Relaxed structures from a DFT study of gaseous W(CO)4; name: tetracarbonyltungsten

They can include metastable forms and fragments. An ion may have rearranged or come apart. Learned potentials proposed many of the starting structures.

The neutral form of W(CO)4 (4 C, 4 O and 1 W atoms, singlet), relaxed in ωB97X-D3(BJ):
9
pbc="F F F"
W -0.344 -0.074 0.819
C 0.119 1.367 -0.378
O 0.4 2.217 -1.104
C 1.581 -0.012 1.524
O 2.685 0.029 1.809
C 0.271 -1.281 -0.554
O 0.643 -1.99 -1.384
C -2.191 -0.12 -0.07
O -3.165 -0.137 -0.663

The cation of W(CO)4 (4 C, 4 O and 1 W atoms, charge +1, doublet), relaxed in ωB97X-D3(BJ):
9
pbc="F F F"
W -0.328 -0.077 0.768
C 0.046 1.365 -0.546
O 0.253 2.175 -1.31
C 1.593 -0.128 1.624
O 2.639 -0.169 2.036
C 0.457 -1.251 -0.629
O 0.917 -1.905 -1.431
C -2.277 -0.029 -0.023
O -3.301 0.02 -0.488

The anion of W(CO)4 (4 C, 4 O and 1 W atoms, charge -1, doublet), relaxed in ωB97X-D3(BJ):
9
pbc="F F F"
W -0.306 -0.069 0.709
C 0.184 1.354 -0.497
O 0.479 2.221 -1.222
C 1.511 -0.036 1.617
O 2.579 -0.01 2.067
C 0.328 -1.234 -0.69
O 0.709 -1.947 -1.533
C -2.211 -0.126 0.008
O -3.272 -0.153 -0.459
